Relaxed surfaces of CIn5Zr30Bi18 (P-31m)

Miller indices refer to the conventional cell with roughly a = 8.9 Å, c = 17.9 Å. A slab's termination, or an adsorbate's site, needn't be the most stable one. Unless it was free, the lattice is the bulk crystal's, which may come from another functional.

A (10-10) slab (36 Bi, 2 C, 10 In and 60 Zr atoms), relaxed in r2SCAN:
108
Lattice="8.8791 0 0 0 18.0935 0 0 0 28.8838" pbc="T T F"
Bi 6.285 7.565 7.432
Bi 2.594 10.529 7.432
Bi 6.302 1.526 7.508
Bi 2.581 4.494 7.477
Bi 6.298 13.6 7.477
Bi 2.577 16.567 7.508
Zr 0 9.047 8.231
Zr 0 0 8.301
Zr 0.016 3.033 8.253
Zr 5.848 4.603 8.292
Zr 8.861 6.032 8.266
Zr 2.983 7.534 8.347
Zr 5.896 10.559 8.347
Zr 0.018 12.062 8.266
Zr 3.031 13.49 8.292
Zr 8.863 15.06 8.253
Zr 3.402 1.127 8.915
Zr 5.477 16.966 8.915
In 4.427 6.069 10.423
In 4.44 9.047 10.402
In 4.452 12.024 10.423
In 4.458 3.242 10.462
In 4.421 14.852 10.462
Zr 1.881 4.56 10.611
Zr 6.919 7.544 10.599
Zr 1.96 10.549 10.599
Zr 6.998 13.534 10.611
C 4.44 0 10.673
Zr 6.555 1.273 10.673
Bi 0.911 1.566 10.715
Bi 7.745 4.495 10.677
Bi 1.035 7.545 10.682
Bi 7.844 10.548 10.682
Bi 1.134 13.599 10.677
Bi 7.968 16.527 10.715
Zr 2.324 16.82 10.673
Zr 3.458 1.281 12.392
Zr 5.421 16.813 12.392
Zr 3.261 7.551 12.695
Zr 5.618 10.543 12.695
Zr 5.629 4.569 12.787
Zr 3.25 13.525 12.787
Zr 0 0 13.227
Zr 8.847 3.066 13.212
Zr 8.863 6.031 13.202
Zr 0 9.047 13.209
Zr 0.016 12.063 13.202
Zr 0.032 15.027 13.212
Bi 2.726 4.529 13.502
Bi 6.153 13.564 13.502
Bi 6.168 7.544 13.57
Bi 2.711 10.55 13.57
Bi 6.23 1.57 13.708
Bi 2.649 16.524 13.708
Bi 1.791 1.57 15.175
Bi 7.088 16.524 15.175
Bi 1.728 7.544 15.313
Bi 7.151 10.55 15.313
Bi 7.165 4.529 15.382
Bi 1.714 13.564 15.382
Zr 4.44 0 15.657
Zr 4.408 3.066 15.672
Zr 4.424 6.031 15.682
Zr 4.44 9.047 15.675
Zr 4.455 12.063 15.682
Zr 4.471 15.027 15.672
Zr 1.189 4.569 16.096
Zr 7.69 13.525 16.096
Zr 7.701 7.551 16.189
Zr 1.178 10.543 16.189
Zr 7.897 1.281 16.492
Zr 0.982 16.813 16.492
C 0 0 18.211
Zr 2.115 1.273 18.21
Bi 5.351 1.566 18.169
Bi 3.306 4.495 18.207
Bi 5.475 7.545 18.202
Bi 3.404 10.548 18.202
Bi 5.574 13.599 18.207
Bi 3.529 16.527 18.169
Zr 6.764 16.82 18.21
Zr 6.321 4.56 18.273
Zr 2.479 7.544 18.285
Zr 6.4 10.549 18.285
Zr 2.558 13.534 18.273
In 0.019 3.242 18.422
In 8.86 14.852 18.422
In 8.866 6.069 18.461
In 0 9.047 18.482
In 0.013 12.024 18.461
Zr 7.842 1.127 19.969
Zr 1.037 16.966 19.969
Zr 7.423 7.534 20.536
Zr 1.456 10.559 20.536
Zr 4.44 0 20.582
Zr 4.456 3.033 20.631
Zr 1.408 4.603 20.592
Zr 4.422 6.032 20.618
Zr 4.457 12.062 20.618
Zr 7.471 13.49 20.592
Zr 4.423 15.06 20.631
Zr 4.44 9.047 20.653
Bi 1.863 1.526 21.376
Bi 7.021 4.494 21.407
Bi 1.858 13.6 21.407
Bi 7.016 16.567 21.376
Bi 1.846 7.565 21.452
Bi 7.033 10.529 21.452

A (0001) slab (18 Bi, 1 C, 5 In and 30 Zr atoms), relaxed in r2SCAN with the first 27 atoms held:
54
Lattice="8.8791 0 0 -4.4395 7.6895 0 0 0 31.5935" pbc="T T F"
Zr 4.44 2.563 12.13
Zr 0 5.126 12.13
In 0 0 12.233
Bi 3.352 0 13.578
Zr 6.341 0 13.605
Zr 1.269 2.198 13.605
Bi -1.676 2.903 13.578
Bi 2.764 4.787 13.578
Zr -3.17 5.491 13.605
In 0 0 15.101
Zr 4.44 2.563 15.1
Zr 0 5.126 15.1
Zr 2.469 0 16.601
Bi 5.455 0 16.603
Zr -1.234 2.138 16.601
Bi 1.712 2.966 16.603
Bi -2.727 4.724 16.603
Zr 3.205 5.552 16.601
In 0 0 18.112
Zr 4.44 2.563 18.112
Zr 0 5.126 18.112
Bi 3.424 0 19.621
Zr 6.41 0 19.623
Zr 1.234 2.138 19.623
Bi -1.712 2.966 19.621
Bi 2.727 4.724 19.621
Zr -3.205 5.552 19.623
Bi 3.489 0 7.436
Bi -1.744 3.022 7.436
Bi 2.695 4.668 7.436
Zr 6.919 0 8.043
Zr 0.98 1.698 8.043
Zr -3.459 5.992 8.043
Zr 4.44 2.563 9.012
Zr 0 5.126 9.012
C 0 0 9.176
Zr 2.139 0 10.374
Zr -1.069 1.852 10.374
Zr 3.37 5.837 10.374
Bi 5.292 0 10.627
Bi 1.794 3.107 10.627
Bi -2.646 4.583 10.627
Zr 4.44 2.563 21.103
Zr 0 5.126 21.103
In 0 0 21.192
Zr 2.594 0 22.462
Zr -1.297 2.246 22.462
Zr 3.143 5.443 22.462
Bi 5.607 0 23.016
Bi 1.636 2.834 23.016
Bi -2.804 4.856 23.016
Zr 4.44 2.563 23.876
Zr 0 5.126 23.876
In 0 0 24.507

A (10-11) slab (36 Bi, 2 C, 10 In and 60 Zr atoms), relaxed in r2SCAN with the first 45 atoms held:
108
Lattice="8.8791 0 0 4.4395 19.6597 0 0 0 29.3056" pbc="T T F"
Bi 5.303 18.093 11.727
Bi 10.555 11.364 12.021
Zr 3.205 4.764 12.094
Zr 8.879 6.321 12.294
Zr 4.44 12.829 12.274
Zr 9.916 14.832 12.292
In 8.879 19.568 12.354
Bi 2.727 7.867 12.514
Bi 7.791 1.146 12.879
Zr 1.901 1.17 12.89
Zr 7.842 17.067 13.242
Zr 5.674 7.545 13.276
Bi 7.091 14 13.353
In 4.44 2.548 13.475
Zr 8.879 9.093 13.472
Zr 4.44 15.65 13.473
Bi 6.115 10.627 13.755
Bi 1.015 3.93 14.063
Zr 6.908 3.928 14.062
Zr 3.17 10.326 14.393
Zr 8.879 11.826 14.633
Bi 10.667 16.881 14.577
In 4.44 5.318 14.653
Bi 11.53 13.415 14.729
Zr 4.44 18.47 14.672
Zr 5.709 0.311 14.913
Zr 1.971 6.709 15.244
Bi 7.864 6.707 15.243
Bi 2.764 0.01 15.551
Zr 8.879 1.544 15.834
In 4.44 8.089 15.83
Zr 8.879 14.647 15.832
Zr 3.205 3.092 16.03
Bi 6.228 16.296 15.953
Zr 5.476 13.229 16.064
Zr 6.978 9.466 16.416
Bi 9.967 9.491 16.426
Bi 6.152 2.77 16.792
Zr 8.879 4.316 17.012
In 4.44 10.729 16.952
Zr 12.282 15.465 17.014
Zr 8.879 17.468 17.031
Zr 5.674 5.873 17.211
Bi 11.643 18.933 17.285
Bi 8.016 12.204 17.579
Bi 1.763 0.105 7.456
Zr 4.358 1.637 7.905
Zr 1.333 3.176 7.987
Bi 7.243 3.319 8.121
Bi 3.374 9.623 8.223
In 8.856 10.93 8.196
Zr 6.378 9.393 8.421
Bi 10.749 19.111 8.783
Zr 4.646 17.682 8.914
Zr 4.467 4.379 8.964
Zr 7.68 6.334 9.086
In 8.708 13.662 9.157
Bi 5.627 12.385 9.283
Bi 1.742 5.866 9.368
Zr 9.805 16.269 9.372
Zr 11.377 12.337 9.458
Zr 8.881 0.822 9.95
Zr 4.51 7.302 10.012
Zr 7.793 18.642 9.98
Zr 10.012 8.862 10.078
Bi 2.78 2.228 10.327
Bi 3.591 15.142 10.343
Zr 6.928 15.515 10.696
Zr 5.828 2.039 10.756
Bi 7.205 8.611 11.011
Zr 8.895 3.548 11.073
Zr 4.448 10.06 11.187
C 8.876 16.688 11.248
Zr 7.705 11.654 11.306
Bi 6.186 5.092 11.357
Zr 11.01 17.849 11.687
Zr 11.183 12.439 17.612
Bi 2.686 5.542 17.969
Zr 5.613 18.654 18.024
Zr 4.451 0.567 18.144
C 4.442 13.603 18.057
Zr 8.869 7.083 18.244
Bi 1.699 2.046 18.307
Zr 3.066 8.606 18.546
Zr 6.398 14.769 18.606
Bi 6.111 8.394 18.979
Bi 9.724 15.147 18.955
Zr 7.755 1.764 19.193
Zr 4.415 3.353 19.277
Zr 5.536 11.638 19.329
Zr 8.884 9.815 19.357
Bi 7.161 4.777 19.894
Zr 3.496 14.008 19.928
Zr 10.813 17.956 19.85
Bi 7.698 17.902 20.03
In 4.607 16.589 20.144
Zr 1.212 4.295 20.3
Zr 4.437 6.247 20.342
Zr 8.677 12.616 20.391
Bi 2.575 11.177 20.522
Zr 2.529 1.232 20.91
Bi 5.571 1.073 21.128
In 4.426 19.272 21.056
Bi 10.535 7.345 21.168
Zr 7.566 7.463 21.341
Zr 4.543 8.994 21.394
Bi 7.129 10.528 21.853
In 8.962 2.376 22.206

A (10-12) slab (36 Bi, 2 C, 10 In and 60 Zr atoms), relaxed in r2SCAN:
108
Lattice="8.8791 0 0 0 23.7463 0 0 0 26.7318" pbc="T T F"
Bi 3.45 3.209 7.515
Bi 2.861 11.154 7.681
In 0.168 4.675 7.815
In 4.069 16.304 7.886
Zr 6.385 3.626 7.971
Bi 1.786 22.739 7.992
Zr 7.36 7.135 8.056
Zr 4.353 8.59 8.609
Zr 4.356 0.512 8.709
Zr 0.177 12.333 8.693
Bi 7.055 10.012 8.844
Zr 5.266 18.879 8.782
Zr 0.174 20.363 8.791
Bi 6.257 21.754 8.979
Zr 1.232 2.09 9.165
Zr 3.148 13.926 9.221
Bi 7.987 17.496 9.263
Bi 6.068 13.743 9.38
Zr 2.409 5.621 9.535
Bi 5.303 5.81 9.55
Bi 7.263 1.424 9.587
Zr 1.301 9.593 9.771
Zr 2.457 17.876 9.814
Zr 3.379 21.003 10.144
In 0.048 6.939 10.312
Zr 4.462 10.866 10.438
Zr 0.032 14.771 10.392
Zr 4.48 2.881 10.511
Zr 8.856 22.664 10.572
C 4.417 18.779 10.74
Zr 7.63 4.363 10.895
Zr 5.468 16.662 10.993
Bi 2.712 0.368 11.183
Bi 1.687 12.27 11.246
Zr 6.395 8.078 11.323
Bi 3.366 8.044 11.44
Zr 7.52 11.794 11.426
Zr 6.601 19.741 11.432
Bi 0.903 19.907 11.621
Bi 1.67 3.784 11.717
Zr 5.688 23.623 11.671
Bi 2.684 15.617 11.764
In 8.846 9.195 12.302
Zr 4.485 13.149 12.253
Zr 8.85 1.248 12.386
Zr 4.415 5.198 12.401
Zr 8.852 17.072 12.38
In 4.522 21.169 12.703
Bi 7.073 14.622 12.827
Zr 3.42 18.54 12.808
Zr 1.168 6.632 13.024
Bi 6.206 2.675 13.069
Zr 2.539 10.302 13.347
Bi 5.55 10.355 13.3
Bi 7.769 22.198 13.431
Zr 1.901 22.25 13.384
Zr 3.271 2.174 13.708
Bi 7.113 6.131 13.663
Zr 1.019 14.013 13.924
Bi 6.246 17.931 13.905
In 8.797 11.383 14.029
Zr 0.025 3.608 14.331
Zr 4.469 7.559 14.346
Zr 4.466 15.481 14.352
In 4.472 23.357 14.43
Zr 8.833 19.403 14.479
Bi 2.77 5.023 15.015
Bi 1.756 16.936 14.967
Zr 7.63 8.93 15.061
Bi 3.536 12.646 15.111
Bi 1.074 0.762 15.292
Zr 6.718 12.812 15.299
Zr 5.799 20.759 15.306
Zr 6.923 0.728 15.408
Bi 1.728 8.438 15.548
Bi 2.752 20.283 15.486
Zr 7.85 15.891 15.738
Zr 5.689 4.444 15.837
C 0.022 13.774 15.992
Zr 8.839 5.925 16.221
Zr 4.462 9.889 16.16
Zr 4.407 17.781 16.34
Zr 8.856 21.687 16.293
In 4.392 1.867 16.42
Zr 1.06 11.55 16.588
Zr 1.982 14.677 16.918
Zr 3.139 22.96 16.961
Bi 6.055 7.383 17.145
Bi 8.016 2.997 17.182
Zr 2.031 3.185 17.197
Bi 7.251 18.81 17.352
Bi 5.331 15.057 17.469
Zr 1.292 18.627 17.511
Zr 3.208 6.717 17.567
Bi 7.061 10.798 17.753
Zr 4.265 12.19 17.94
Zr 8.052 13.674 17.95
Bi 6.264 22.54 17.887
Zr 0.084 8.294 18.023
Zr 4.263 20.22 18.039
Zr 0.086 0.216 18.122
Zr 5.959 1.672 18.675
Bi 2.654 9.813 18.74
Zr 6.933 5.18 18.761
In 0.371 16.249 18.845
In 4.271 4.131 18.917
Bi 1.578 21.399 19.051
Bi 0.99 5.597 19.217
